Relaxed crystal structures

Ge2TeSe (R-3m), relaxed in r2SCANh:
{"group": "R-3m", "cell": {"a": 4.098, "c": 20.017}, "sites": [["Ge", "6c", 0, 0, 0.2448], ["Te", "3a", 0, 0, 0], ["Se", "3b", 0, 0, 0.5]]}

TlBiSe2 (I41/amd), no spin, relaxed in r2SCAN:
{"group": "I4_1/amd", "origin": 1, "cell": {"a": 6.123, "c": 12.508}, "sites": [["Bi", "4a", 0, 0, 0], ["Tl", "4b", 0, 0, 0.5], ["Se", "8e", 0, 0, 0.2334]]}

LiBiS2 (R-3m), no spin, relaxed in r2SCAN:
{"group": "R-3m", "cell": {"a": 3.964, "c": 18.988}, "sites": [["Li", "3a", 0, 0, 0], ["Bi", "3b", 0, 0, 0.5], ["S", "6c", 0, 0, 0.2539]]}

NaSbSe2 (I41/amd), no spin, relaxed in r2SCAN:
{"group": "I4_1/amd", "origin": 1, "cell": {"a": 5.784, "c": 11.964}, "sites": [["Sb", "4a", 0, 0, 0], ["Na", "4b", 0, 0, 0.5], ["Se", "8e", 0, 0, 0.2395]]}
